Relaxed structures: Pn-3m SiC2N4(100) on Fm-3m CrN(100)

2 cells of SiC2N4(100) on 5 of CrN(100), with [010] along [01-3]; the film is strained by +0.5% and −2.9% in the plane and +2.5% along its normal. The learned potential PET-MAD placed the film on the substrate, for up to three pairs of terminations. DFT then relaxed up to 6 Å on each side of the interface, with the rest of the substrate held and the rest of the film rigid, and the same atoms of each slab alone.

The strained slab of Pn-3m SiC2N4(100) alone (24 C, 48 N and 12 Si atoms), relaxed in r2SCAN+rVV10:
84
Lattice="2.9853 5.7655 0 -11.9412 5.7655 0 0 0 33.6" pbc="T T F"
N -0.182 2.8 7.766
C 0.651 3.61 7.913
N -6.408 5.822 7.995
N 1.643 4.42 8.124
C -5.531 6.598 8.07
N -4.491 7.363 8.192
Si 1.731 5.788 8.955
Si -4.266 8.724 9.012
N -5.712 3.335 9.481
N 0.214 0.465 9.563
N 0.425 6.572 9.652
N -5.478 9.537 9.838
C -5.087 4.236 10.003
C -0.718 6.275 9.959
C -11.06 7.133 10.019
C -6.637 9.222 10.074
N -1.848 6.056 10.286
N -7.779 8.979 10.329
N -4.439 5.087 10.544
N -10.371 7.985 10.504
Si -3.06 5.599 11.364
Si -9.015 8.488 11.364
N -3.473 6.986 12.246
N -9.444 9.869 12.246
N -2.503 4.271 12.251
N -8.473 7.154 12.251
C -2.222 3.457 13.085
C 2.235 4.904 13.107
C -8.193 6.34 13.085
C -3.736 7.787 13.107
N -1.956 2.647 13.933
N -7.927 5.53 13.933
N 1.981 5.697 13.974
N -3.99 8.579 13.974
Si -1.49 1.299 14.846
Si -7.46 4.181 14.846
N -0.161 1.671 15.803
N -6.132 4.554 15.803
N 0.157 6.705 15.797
N -5.813 9.587 15.797
C 0.755 2.011 16.504
C -5.215 4.894 16.504
C -0.75 6.359 16.507
C -6.721 9.241 16.507
N -4.308 5.246 17.207
N -1.656 6.003 17.214
N -10.278 8.129 17.207
N -7.627 8.886 17.214
Si -2.985 5.627 18.165
Si -8.956 8.509 18.165
N -2.503 4.271 19.056
N -3.473 6.986 19.052
N -8.473 7.154 19.056
N -9.444 9.869 19.052
C -2.222 3.457 19.891
C 2.235 4.904 19.913
C -8.193 6.34 19.891
C -3.736 7.787 19.913
N -1.956 2.647 20.739
N -7.927 5.53 20.739
N 1.981 5.697 20.779
N -3.99 8.579 20.779
Si -1.596 1.261 21.608
Si -7.566 4.144 21.608
N -0.024 6.576 22.419
N -5.994 9.459 22.419
N -0.411 1.722 22.753
N -6.382 4.605 22.753
C 0.761 1.867 22.921
C -5.209 4.749 22.921
N -4.018 5.001 23.062
C -0.684 5.825 23.07
N -9.988 7.884 23.062
C -6.655 8.708 23.07
N -1.347 5.069 23.748
N -7.318 7.952 23.748
Si -2.785 4.275 23.927
Si -8.756 7.158 23.927
N -3.049 2.979 24.833
N -9.02 5.861 24.833
C -2.192 2.444 25.681
C -8.163 5.327 25.681
N -1.49 1.94 26.478
N -7.461 4.823 26.478
